Relaxed structures from a DFT study of a Ga vacancy near the interface of Al2O3 on GaN(0001)

They can include metastable forms and reference structures, such as a clean host or a free molecule. Learned potentials proposed many of the starting structures, and made any amorphous part.

A periodic cell (Al52Ga74H4N75O79, charge +4, net moment 1 μB), relaxed in HSE06:
284
Lattice="11.4785 0 0 -0.4415 11.47 0 -0.3313 -0.3754 23.6772" pbc="T T T"
N 0.788 10.114 0.031
N 8.716 2.474 0.115
N 2.507 4.019 0.074
N 10.942 4.784 0.095
N 7.814 5.499 0.056
N 6.509 0.178 0.232
N 0.323 1.7 0.173
N 4.719 6.279 0.196
N 6.916 8.563 0.16
N 3.872 9.359 0.19
N 1.678 7.059 0.251
N 9.125 10.923 0.261
N 10.017 7.841 0.418
Ga 5.134 1.496 0.647
Ga 2.145 2.209 0.669
Ga 10.46 3.009 0.731
Ga 7.316 3.735 0.65
Ga 4.286 4.475 0.737
Ga 9.536 5.927 0.73
Ga 2.542 10.652 0.71
Ga 10.942 11.36 0.746
Ga 8.264 0.755 0.822
Ga 1.204 5.245 0.777
Ga 6.52 6.757 0.762
Ga 3.459 7.578 0.833
Ga 0.395 8.389 0.755
Ga 8.597 9.164 0.819
Ga 5.622 9.844 0.808
N 5.168 1.45 2.66
N 2.094 2.217 2.665
N 10.485 2.978 2.707
N 7.373 3.736 2.676
N 4.283 4.503 2.721
N 9.584 5.989 2.746
N 6.494 6.796 2.746
N 2.529 10.637 2.691
N 10.925 11.394 2.705
N 8.263 0.701 2.767
N 1.201 5.295 2.771
N 3.368 7.566 2.815
Ga 10.023 7.812 2.782
N 0.345 8.36 2.755
N 8.678 9.122 2.799
N 5.615 9.86 2.765
Ga 6.483 0.196 3.34
Ga 3.419 0.952 3.313
Ga 0.343 1.709 3.32
Ga 8.706 2.495 3.331
Ga 5.615 3.221 3.303
Ga 2.533 3.985 3.335
Ga 10.93 4.737 3.35
Ga 7.797 5.5 3.32
Ga 0.777 10.15 3.314
Ga 9.165 10.916 3.345
Ga 4.721 6.276 3.354
Ga 1.595 7.071 3.417
Ga 6.913 8.572 3.368
Ga 3.837 9.369 3.355
N 0.839 10.353 5.239
N 6.511 0.179 5.307
N 3.43 0.946 5.292
N 0.35 1.691 5.301
N 8.731 2.487 5.309
N 5.623 3.231 5.281
N 2.533 3.988 5.312
N 10.946 4.72 5.325
N 7.827 5.529 5.294
N 4.717 6.303 5.324
N 6.948 8.58 5.33
N 3.842 9.346 5.327
N 9.184 10.907 5.317
N 1.504 7.12 5.544
Ga 5.185 1.456 5.938
Ga 7.361 3.706 5.944
Ga 4.308 4.498 5.933
Ga 11.364 -0.057 6
Ga 8.253 0.732 5.951
Ga 2.11 2.188 5.969
Ga 10.503 2.901 5.974
Ga 1.21 5.14 6.046
Ga 6.501 6.792 5.962
Ga 3.448 7.592 6.016
Ga 5.588 9.891 5.956
Ga 2.587 10.65 5.978
Ga 9.523 5.671 6.06
Ga 8.49 9.347 6.056
N 0.402 7.671 6.195
N 0.417 7.846 7.443
N -0.064 -0.106 7.942
N 8.317 0.651 7.897
N 5.203 1.437 7.883
N 2.112 2.166 7.93
N 10.525 2.937 7.928
N 7.431 3.726 7.887
N 4.331 4.494 7.87
N 9.611 5.971 7.906
N 6.571 6.799 7.891
N 3.495 7.562 7.929
N 8.797 9.082 7.885
N 5.657 9.869 7.894
N 2.567 10.608 7.916
N 1.24 5.18 7.974
Ga 5.654 3.219 8.516
Ga 4.817 6.261 8.521
Ga 10.036 7.741 8.508
Ga 6.966 8.589 8.547
Ga 6.535 0.192 8.567
Ga 3.477 0.95 8.602
Ga 8.745 2.439 8.558
Ga 2.619 3.922 8.578
Ga 10.93 4.704 8.633
Ga 7.823 5.496 8.599
Ga 1.819 6.93 8.579
Ga 3.904 9.352 8.582
Ga 9.211 10.895 8.619
Ga 0.361 1.703 8.659
Ga 0.893 10.374 8.732
N 5.658 3.243 10.424
N 4.814 6.301 10.424
N 10.121 7.751 10.434
N 7.02 8.656 10.446
N 6.516 0.238 10.495
N 3.418 0.908 10.536
N 8.765 2.443 10.476
N 2.629 3.959 10.515
N 7.84 5.525 10.527
N 1.724 7.017 10.509
N 3.884 9.368 10.49
N 9.245 10.876 10.527
N 0.365 1.625 10.629
N 10.898 4.732 10.563
N 0.826 10.008 10.573
Ga 1.252 5.196 11.026
Ga 7.413 3.703 11.073
Ga 4.409 4.536 11.102
Ga 6.536 6.857 11.111
Ga 3.529 7.578 11.098
Ga 8.807 9.095 11.088
Ga 5.666 9.921 11.096
Ga 8.296 0.667 11.195
Ga 5.179 1.51 11.176
Ga 2.151 2.199 11.239
Ga 10.488 2.916 11.188
Ga 0.365 8.209 11.246
Ga 9.562 6.015 11.289
Ga 2.592 10.601 11.258
Ga -0.505 11.275 11.351
H 8.36 0.59 12.726
O 1.114 5.037 12.835
O 6.619 7.413 12.841
O 4.81 1.924 12.925
O 7.333 3.344 12.87
O 4.812 4.772 12.924
O 3.922 7.516 12.879
O 9.132 8.937 12.889
O 5.338 10.026 12.884
O 1.847 2.458 13.047
O 10.408 3.012 13.091
O 9.071 6.143 13.117
O 0.258 7.833 13.108
O -0.212 10.708 13.1
O 2.566 10.815 13.1
Al 8.177 7.685 13.689
Al 5.614 3.281 13.765
Al 0.523 3.607 13.813
Al 5.323 8.419 13.832
Al 8.725 2.912 13.921
Al 4.087 6.081 13.912
Al 0.878 6.389 13.95
Al 4.168 10.936 13.973
Al 10.592 9.204 14.098
Al 1.152 11.106 14.365
Al 2.846 2.376 14.539
O 8.681 1.331 14.749
O 2.483 6.189 14.729
O -0.246 5.241 14.833
O 6.994 8.649 14.847
Al 9.374 5.749 14.926
O 5.565 0.504 15.018
O 4.14 3.558 14.991
O 4.286 9.454 14.983
O 5.112 6.89 15.062
O 9.646 7.638 15.088
O 3.089 0.706 15.19
O 0.459 0.75 15.248
O 6.698 2.99 15.216
O 8.987 4.049 15.185
O 0.7 9.548 15.216
O 9.456 10.272 15.202
Al 10.175 0.528 15.401
O 1.377 3.131 15.351
Al 7.057 1.186 15.604
O 7.562 5.981 15.67
Al 7.98 9.67 15.937
Al 6.524 7.354 16.137
Al 7.466 4.256 16.284
Al 4.536 0.858 16.513
Al 2.499 6.535 16.464
Al -0.082 5.177 16.64
O 7.28 11.117 16.568
Al 0.645 2.04 16.668
Al 4.326 3.961 16.721
O 0.775 6.706 16.736
Al 4.111 9.2 16.675
O 10.34 1.582 16.812
O 2.667 8.232 16.843
Al 0.956 8.912 16.86
O 9.785 5.845 16.969
Al 9.588 7.616 17.042
O 7.965 8.31 17.087
O 6.17 1.466 17.211
O 3.808 2.366 17.276
O 5.904 4.54 17.343
O 3.187 5.212 17.397
O 5.352 8.081 17.364
O 10.73 8.903 17.432
O 0.131 3.693 17.535
O 4.003 10.782 17.483
O 8.496 3.864 17.78
Al 9.494 2.471 18.039
Al 7.134 0.366 18.084
O 1.524 1.446 18.158
O 1.516 9.809 18.446
Al 9.054 5.374 18.724
O 8.492 1.175 18.759
Al 3.26 2.317 18.957
O 9.668 7.191 19.013
Al 5.058 7.69 19.067
Al 10.292 9.371 19.087
Al 1.544 -0.036 19.169
Al 5.864 4.649 19.163
O 5.915 10.791 19.265
O -0.631 11.075 19.268
Al 0.314 3.491 19.384
O 2.144 3.693 19.415
Al 2.899 5.346 19.375
O 4.619 6.022 19.407
O 1.606 6.655 19.427
Al 4.099 10.658 19.376
O 10.54 2.243 19.474
O 3.734 8.822 19.456
O 8.707 10.13 19.455
O 3.384 0.597 19.609
O 10.662 4.956 19.575
Al 1.918 8.456 19.643
Al 9.871 0.542 19.692
O 4.798 3.282 19.662
O 7.498 5.216 19.714
Al -0.248 6.699 19.868
Al 7.114 9.681 19.876
O 6.483 8.094 19.96
O 0.065 8.537 20.103
O 1.566 -0.292 21.123
O 0.519 3.601 21.325
O 3.006 5.18 21.318
O 3.964 10.626 21.344
O 9.323 0.664 21.422
O 6.704 2.095 21.368
Al 5.213 2.954 21.516
O 2.008 8.632 21.473
Al 3.147 0.463 21.643
O 3.4 2.293 21.56
O 8.921 3.874 21.601
O 5.769 4.782 21.564
Al 7.561 5.136 21.62
O 10.768 6.362 21.626
Al 0.458 9.594 21.738
O 7.217 9.758 21.655
Al 2.224 3.653 21.825
Al 10.585 4.532 21.833
O 8.003 6.923 21.782
O 4.81 7.643 21.765
O 10.015 9.255 21.832
Al 8.32 2.15 21.894
Al 6.601 8.071 21.875
Al 4.448 5.905 21.994
Al 3.636 8.999 21.987
Al 8.746 10.492 22.098
Al 9.599 7.539 22.208
H -0.026 1.319 22.83
H 6.21 -0.234 22.889
H 1.374 6.7 22.909
N 3.072 0.527 23.644
N 5.232 2.874 23.669

A periodic cell (Al52Ga74H4N75O79, charge +4, net moment 1 μB), relaxed in HSE06:
284
Lattice="11.4785 0 0 -0.4415 11.47 0 -0.3313 -0.3754 23.6772" pbc="T T T"
N 5.562 3.234 0.004
N 0.791 10.099 0.044
N 8.725 2.462 0.126
N 2.505 4.004 0.084
N 10.949 4.761 0.099
N 7.811 5.48 0.053
N 6.518 0.173 0.24
N 0.328 1.665 0.221
N 4.722 6.265 0.192
N 1.686 7.045 0.244
N 6.916 8.553 0.159
N 3.87 9.36 0.202
N 9.143 10.913 0.284
N 10.012 7.819 0.424
Ga 5.133 1.482 0.66
Ga 2.148 2.199 0.694
Ga 10.47 2.988 0.748
Ga 7.315 3.716 0.655
Ga 4.287 4.463 0.741
Ga 9.533 5.894 0.722
Ga 0.396 8.368 0.738
Ga 2.532 10.635 0.741
Ga 8.274 0.744 0.835
Ga 1.208 5.235 0.781
Ga 6.523 6.743 0.757
Ga 3.47 7.571 0.823
Ga 8.592 9.154 0.819
Ga 5.628 9.839 0.808
Ga 10.959 11.321 0.801
N 5.159 1.429 2.674
N 2.095 2.213 2.691
N 10.503 2.951 2.728
N 7.37 3.711 2.682
N 4.278 4.492 2.725
N 9.576 5.954 2.737
N 6.498 6.784 2.739
Ga 10.008 7.776 2.734
N 0.331 8.319 2.726
N 8.28 0.686 2.78
N 1.205 5.304 2.784
N 3.389 7.569 2.801
N 8.679 9.102 2.797
N 5.629 9.858 2.762
N 2.499 10.607 2.756
N 10.962 11.326 2.792
Ga 6.492 0.191 3.349
Ga 3.409 0.939 3.335
Ga 8.715 2.483 3.343
Ga 5.606 3.206 3.31
Ga 7.79 5.479 3.317
Ga 4.727 6.266 3.346
Ga 0.356 1.673 3.351
Ga 2.526 3.99 3.359
Ga 10.935 4.724 3.355
Ga 1.62 7.091 3.39
Ga 6.916 8.559 3.366
Ga 3.861 9.366 3.36
Ga 0.781 10.036 3.403
Ga 9.166 10.888 3.366
N 6.525 0.194 5.312
N 3.388 0.929 5.308
N 0.37 1.589 5.326
N 8.747 2.489 5.317
N 5.597 3.224 5.285
N 2.482 4.056 5.334
N 10.947 4.727 5.326
N 7.803 5.512 5.287
N 4.716 6.306 5.312
N 6.947 8.573 5.325
N 3.884 9.376 5.318
N 9.201 10.877 5.329
N 1.493 7.368 5.52
N 0.815 9.738 5.522
Ga 7.343 3.689 5.947
Ga 4.285 4.509 5.937
Ga 8.271 0.735 5.963
Ga 5.17 1.448 5.952
Ga 2.096 2.219 5.992
Ga 10.535 2.868 5.986
Ga 6.497 6.789 5.965
Ga 3.486 7.628 5.989
Ga 5.613 9.908 5.965
Ga 2.614 10.634 6.014
Ga 1.167 5.303 6.051
Ga 9.488 5.619 6.064
N 0.764 8.441 6.138
Ga 8.47 9.339 6.073
Ga 10.945 11.302 6.053
N 0.515 8.365 7.538
N 8.322 0.67 7.901
N 5.199 1.456 7.888
N 2.11 2.212 7.936
N 10.542 2.952 7.928
N 7.435 3.748 7.885
N 4.326 4.518 7.868
N 9.628 6.013 7.883
N 6.562 6.816 7.889
N 3.479 7.593 7.902
N 8.792 9.095 7.893
N 5.671 9.888 7.896
N 2.586 10.648 7.925
N -0.049 -0.101 7.96
N 1.225 5.278 7.968
Ga 5.647 3.238 8.517
Ga 4.795 6.288 8.516
Ga 1.756 7.044 8.545
Ga 10.073 7.782 8.491
Ga 6.535 0.216 8.573
Ga 3.454 0.963 8.607
Ga 8.755 2.459 8.557
Ga 2.598 3.979 8.567
Ga 10.937 4.728 8.624
Ga 7.824 5.523 8.597
Ga 6.967 8.602 8.557
Ga 3.909 9.382 8.575
Ga 0.855 10.136 8.592
Ga 9.221 10.914 8.622
Ga 0.377 1.683 8.661
N 5.656 3.263 10.424
N 4.808 6.324 10.416
N 10.127 7.768 10.422
N 6.517 0.258 10.499
N 3.418 0.935 10.537
N 8.767 2.463 10.473
N 2.621 3.989 10.503
N 7.84 5.544 10.521
N 1.717 7.051 10.492
N 7.019 8.672 10.452
N 3.887 9.388 10.482
N 0.825 10.006 10.522
N 9.243 10.892 10.526
N 0.366 1.639 10.626
N 10.897 4.75 10.552
Ga 1.25 5.232 11.011
Ga 7.414 3.72 11.07
Ga 4.402 4.557 11.094
Ga 6.53 6.873 11.107
Ga 3.521 7.602 11.089
Ga 8.81 9.11 11.081
Ga 5.662 9.941 11.096
Ga 8.301 0.685 11.194
Ga 5.173 1.528 11.177
Ga 2.148 2.223 11.224
Ga 10.494 2.93 11.18
Ga 0.369 8.242 11.246
Ga 2.566 10.619 11.219
Ga 9.566 6.034 11.277
Ga -0.479 11.272 11.308
H 8.362 0.621 12.725
O 1.11 5.056 12.822
O 6.614 7.417 12.841
O 4.808 1.939 12.93
O 7.335 3.36 12.869
O 4.809 4.786 12.917
O 3.916 7.527 12.872
O 9.13 8.941 12.883
O 5.338 10.035 12.885
O 1.853 2.481 13.036
O 10.412 3.026 13.084
O 9.069 6.15 13.109
O 0.251 7.843 13.109
O -0.207 10.705 13.076
O 2.561 10.823 13.076
Al 8.174 7.691 13.681
Al 5.617 3.297 13.761
Al 0.53 3.618 13.802
Al 5.318 8.43 13.826
Al 8.732 2.918 13.912
Al 4.082 6.093 13.905
Al 0.875 6.4 13.943
Al 4.157 10.947 13.963
Al 10.596 9.211 14.081
Al 1.152 11.106 14.34
Al 2.856 2.383 14.522
O 8.685 1.339 14.749
O 2.479 6.196 14.727
O -0.245 5.248 14.828
O 6.993 8.653 14.845
Al 9.373 5.752 14.914
O 5.57 0.502 15.014
O 4.141 3.571 14.987
O 4.276 9.461 14.977
O 5.107 6.899 15.059
O 9.642 7.636 15.086
O 3.098 0.71 15.174
O 0.463 0.754 15.231
O 6.695 2.994 15.216
O 8.988 4.053 15.181
O 0.702 9.556 15.211
O 9.46 10.274 15.193
O 1.383 3.135 15.343
Al 10.18 0.53 15.391
Al 7.06 1.19 15.598
O 7.559 5.981 15.672
Al 7.985 9.671 15.931
Al 6.522 7.358 16.132
Al 7.469 4.256 16.282
Al 4.541 0.857 16.503
Al 2.498 6.534 16.463
Al -0.084 5.174 16.634
O 7.286 11.118 16.565
Al 0.651 2.039 16.655
Al 4.328 3.963 16.716
O 0.776 6.7 16.744
Al 4.11 9.2 16.667
O 10.348 1.573 16.81
O 2.666 8.233 16.844
Al 0.957 8.918 16.855
O 9.785 5.844 16.975
Al 9.588 7.615 17.032
O 7.968 8.313 17.086
O 6.173 1.464 17.209
O 3.812 2.365 17.269
O 5.905 4.538 17.347
O 3.19 5.215 17.401
O 5.351 8.082 17.364
O 10.732 8.899 17.431
O 0.131 3.69 17.532
O 4.005 10.782 17.482
O 8.501 3.857 17.778
Al 9.499 2.462 18.036
Al 7.136 0.363 18.08
O 1.529 1.442 18.152
O 1.517 9.806 18.45
Al 9.058 5.368 18.721
O 8.495 1.167 18.762
Al 3.254 2.308 18.943
O 9.671 7.187 19.02
Al 5.058 7.688 19.066
Al 10.293 9.363 19.086
Al 1.545 -0.039 19.169
Al 5.864 4.641 19.165
O 5.917 10.793 19.268
O -0.628 11.069 19.271
Al 0.317 3.484 19.38
O 2.147 3.686 19.412
Al 2.898 5.34 19.373
O 4.621 6.019 19.418
O 1.608 6.65 19.436
Al 4.099 10.657 19.373
O 10.543 2.235 19.474
O 3.735 8.82 19.463
O 8.712 10.124 19.467
O 3.38 0.592 19.613
O 10.664 4.948 19.584
Al 1.918 8.452 19.645
Al 9.874 0.535 19.697
O 4.798 3.27 19.666
O 7.5 5.206 19.716
Al -0.247 6.694 19.872
Al 7.116 9.685 19.886
O 6.478 8.098 19.967
O 0.066 8.534 20.109
O 1.563 -0.296 21.134
O 0.524 3.587 21.327
O 3.005 5.167 21.322
O 9.332 0.656 21.433
O 6.709 2.086 21.382
O 3.965 10.625 21.352
Al 5.213 2.941 21.514
O 2.008 8.627 21.479
O 3.403 2.28 21.578
O 8.924 3.863 21.606
O 5.769 4.769 21.564
Al 7.56 5.122 21.617
O 10.77 6.352 21.633
Al 3.145 0.453 21.655
Al 0.459 9.587 21.743
O 7.228 9.753 21.668
Al 2.225 3.639 21.832
Al 10.589 4.518 21.828
O 7.999 6.912 21.785
O 4.806 7.639 21.775
O 10.02 9.241 21.85
Al 8.327 2.14 21.903
Al 6.601 8.066 21.876
Al 4.449 5.896 21.987
Al 3.635 8.998 21.993
Al 8.759 10.486 22.114
Al 9.594 7.525 22.21
H 6.22 -0.23 22.897
H -0.023 1.258 22.878
H 1.386 6.676 22.901
N 3.069 0.509 23.672

A periodic cell (Al52Ga74H4N75O79, charge +3), relaxed in HSE06:
284
Lattice="11.4785 0 0 -0.4415 11.47 0 -0.3313 -0.3754 23.6772" pbc="T T T"
N 0.787 10.115 0.025
N 8.718 2.475 0.116
N 2.505 4.021 0.081
N 10.943 4.787 0.11
N 7.818 5.503 0.056
N 6.511 0.18 0.234
N 0.322 1.699 0.179
N 4.718 6.282 0.199
N 6.918 8.566 0.16
N 3.871 9.361 0.196
N 1.675 7.063 0.254
N 9.129 10.921 0.266
N 10.019 7.844 0.401
Ga 5.132 1.496 0.657
Ga 2.143 2.207 0.683
Ga 10.462 3.006 0.745
Ga 7.319 3.738 0.657
Ga 4.287 4.477 0.747
Ga 9.539 5.942 0.743
Ga 2.534 10.652 0.732
Ga 8.267 0.753 0.83
Ga 1.207 5.252 0.795
Ga 6.521 6.76 0.769
Ga 3.454 7.582 0.846
Ga 0.393 8.397 0.775
Ga 8.604 9.158 0.828
Ga 5.622 9.846 0.818
Ga 10.949 11.355 0.771
N 5.167 1.453 2.661
N 2.095 2.218 2.669
N 10.485 2.979 2.711
N 7.374 3.74 2.677
N 4.284 4.505 2.724
N 6.492 6.799 2.749
N 0.346 8.367 2.749
N 2.523 10.637 2.694
N 10.928 11.391 2.711
N 8.263 0.704 2.769
N 1.203 5.298 2.779
N 9.584 5.997 2.753
N 3.364 7.567 2.822
Ga 10.035 7.822 2.825
N 8.679 9.121 2.803
N 5.615 9.862 2.768
Ga 6.483 0.199 3.348
Ga 3.415 0.945 3.331
Ga 0.344 1.701 3.339
Ga 8.707 2.497 3.338
Ga 5.614 3.222 3.312
Ga 2.532 3.983 3.344
Ga 7.798 5.504 3.327
Ga 10.931 4.737 3.358
Ga 4.717 6.282 3.363
Ga 1.584 7.084 3.437
Ga 6.914 8.577 3.377
Ga 3.828 9.377 3.367
Ga 0.778 10.158 3.436
Ga 9.173 10.921 3.356
N 6.516 0.186 5.31
N 3.444 0.951 5.297
N 0.344 1.703 5.307
N 8.729 2.495 5.312
N 5.628 3.238 5.285
N 2.536 3.988 5.316
N 10.943 4.72 5.329
N 7.829 5.538 5.298
N 4.712 6.309 5.33
N 6.952 8.587 5.336
N 3.841 9.355 5.329
N 0.799 10.188 5.301
N 9.186 10.922 5.32
N 1.494 7.1 5.558
Ga 8.265 0.733 5.949
Ga 5.179 1.454 5.938
Ga 7.363 3.712 5.947
Ga 4.307 4.501 5.934
Ga 2.489 10.631 5.934
Ga 2.109 2.175 5.959
Ga 10.506 2.895 5.974
Ga 1.21 5.137 6.046
Ga 6.498 6.801 5.962
Ga 3.429 7.608 6.011
Ga 8.503 9.358 6.049
Ga 5.576 9.9 5.955
Ga -0.477 11.352 5.955
Ga 9.531 5.683 6.06
N 0.375 7.628 6.213
N 0.401 7.817 7.459
N -0.061 -0.101 7.936
N 8.318 0.654 7.9
N 5.207 1.441 7.887
N 2.115 2.166 7.929
N 10.523 2.939 7.932
N 7.429 3.728 7.891
N 4.332 4.496 7.874
N 9.605 5.966 7.91
N 6.57 6.801 7.893
N 3.494 7.564 7.93
N 8.799 9.081 7.883
N 5.659 9.872 7.896
N 2.572 10.614 7.91
N 1.243 5.174 7.98
Ga 5.653 3.219 8.514
Ga 4.814 6.266 8.516
Ga 10.048 7.739 8.495
Ga 6.97 8.594 8.538
Ga 6.536 0.195 8.562
Ga 3.475 0.941 8.587
Ga 0.362 1.695 8.642
Ga 8.745 2.439 8.555
Ga 2.618 3.917 8.573
Ga 10.931 4.702 8.629
Ga 7.822 5.497 8.595
Ga 1.819 6.931 8.573
Ga 3.899 9.362 8.567
Ga 9.223 10.899 8.601
Ga 0.894 10.368 8.705
N 5.657 3.245 10.427
N 4.813 6.303 10.423
N 10.121 7.749 10.43
N 7.021 8.657 10.443
N 6.516 0.24 10.496
N 3.42 0.91 10.532
N 8.764 2.445 10.477
N 2.63 3.958 10.515
N 7.838 5.525 10.528
N 1.724 7.016 10.51
N 3.884 9.369 10.485
N 9.245 10.876 10.519
N 0.365 1.625 10.625
N 10.897 4.733 10.564
N 0.827 10.006 10.561
Ga 1.253 5.196 11.019
Ga 7.413 3.704 11.07
Ga 4.408 4.538 11.097
Ga 6.536 6.86 11.102
Ga 3.528 7.581 11.09
Ga 8.81 9.095 11.075
Ga 5.665 9.922 11.086
Ga 8.299 0.665 11.187
Ga 5.176 1.51 11.172
Ga 2.15 2.197 11.227
Ga 10.49 2.914 11.179
Ga 0.365 8.211 11.235
Ga 2.589 10.602 11.243
Ga 9.562 6.017 11.279
Ga -0.502 11.273 11.333
H 8.365 0.593 12.72
O 1.116 5.035 12.833
O 6.616 7.411 12.838
O 4.811 1.923 12.928
O 7.333 3.348 12.871
O 4.806 4.773 12.925
O 3.918 7.517 12.876
O 9.13 8.938 12.882
O 5.338 10.024 12.88
O 1.85 2.455 13.043
O 10.41 3.01 13.089
O 9.069 6.144 13.114
O 0.256 7.834 13.106
O -0.212 10.705 13.09
O 2.566 10.817 13.094
Al 8.175 7.686 13.678
Al 5.615 3.284 13.761
Al 0.527 3.602 13.806
Al 5.321 8.418 13.823
Al 8.73 2.912 13.913
Al 4.081 6.084 13.909
Al 0.874 6.387 13.943
Al 4.169 10.935 13.965
Al 10.592 9.203 14.084
Al 1.151 11.107 14.35
Al 2.85 2.376 14.531
O 8.68 1.333 14.749
O 2.477 6.192 14.73
O -0.249 5.242 14.83
O 6.993 8.649 14.841
Al 9.37 5.75 14.919
O 5.565 0.5 15.017
O 4.14 3.558 14.992
O 4.284 9.453 14.98
O 5.11 6.891 15.057
O 9.648 7.639 15.084
O 3.088 0.709 15.189
O 0.457 0.752 15.233
O 6.693 2.989 15.218
O 8.986 4.048 15.181
O 0.701 9.556 15.213
O 9.456 10.27 15.194
O 1.38 3.13 15.347
Al 10.174 0.525 15.392
Al 7.055 1.187 15.601
O 7.557 5.977 15.664
Al 7.981 9.668 15.931
Al 6.523 7.353 16.13
Al 7.467 4.253 16.283
Al 4.535 0.856 16.51
Al 2.488 6.53 16.467
Al -0.094 5.166 16.638
O 7.282 11.115 16.564
Al 0.646 2.031 16.66
Al 4.329 3.96 16.721
Al 4.107 9.196 16.671
O 10.342 1.563 16.812
O 0.77 6.683 16.756
O 2.657 8.232 16.836
Al 0.959 8.938 16.862
O 9.776 5.847 16.962
Al 9.595 7.619 17.034
O 7.967 8.306 17.079
O 6.171 1.461 17.209
O 3.812 2.365 17.279
O 5.907 4.537 17.347
O 3.193 5.213 17.394
O 5.351 8.079 17.359
O 10.733 8.909 17.429
O 0.112 3.674 17.524
O 4.002 10.779 17.479
O 8.501 3.861 17.775
Al 9.509 2.473 18.034
Al 7.14 0.366 18.082
O 1.523 1.436 18.148
O 1.52 9.815 18.446
Al 9.055 5.376 18.716
O 8.496 1.181 18.754
Al 3.265 2.319 18.961
O 9.672 7.203 19.006
Al 5.06 7.692 19.064
Al 10.285 9.361 19.092
Al 1.542 -0.034 19.174
Al 5.867 4.651 19.169
O 5.915 10.796 19.263
O -0.633 11.067 19.275
Al 0.312 3.497 19.383
O 2.141 3.694 19.398
Al 2.904 5.343 19.377
O 4.623 6.024 19.403
O 1.618 6.655 19.432
O 3.734 8.824 19.443
O 8.699 10.132 19.43
Al 4.098 10.659 19.375
O 10.546 2.24 19.476
O 10.673 4.966 19.537
O 3.387 0.599 19.607
Al 1.921 8.457 19.644
Al 9.869 0.539 19.69
O 4.797 3.286 19.666
O 7.505 5.216 19.712
Al -0.242 6.697 19.86
Al 7.114 9.686 19.877
O 6.481 8.099 19.958
O 0.072 8.533 20.098
O 1.569 -0.289 21.12
O 0.521 3.619 21.322
O 3.014 5.173 21.316
O 3.963 10.625 21.341
O 9.319 0.662 21.418
O 6.709 2.109 21.363
Al 5.213 2.959 21.528
O 2.012 8.637 21.47
O 3.395 2.296 21.557
O 8.93 3.878 21.601
O 5.772 4.79 21.56
Al 7.566 5.139 21.627
O 10.763 6.355 21.613
Al 3.147 0.463 21.655
Al 0.461 9.597 21.746
O 7.222 9.761 21.652
Al 2.223 3.656 21.842
O 8.004 6.927 21.775
O 4.808 7.646 21.763
O 10.013 9.258 21.812
Al 8.324 2.153 21.899
Al 10.589 4.533 21.866
Al 6.602 8.075 21.881
Al 4.449 5.909 22.002
Al 3.635 9.003 22.002
Al 8.75 10.495 22.11
Al 9.601 7.541 22.204
H -0.026 1.312 22.836
H 6.21 -0.232 22.892
H 1.372 6.703 22.912
N 3.072 0.526 23.645
N 5.232 2.877 23.666
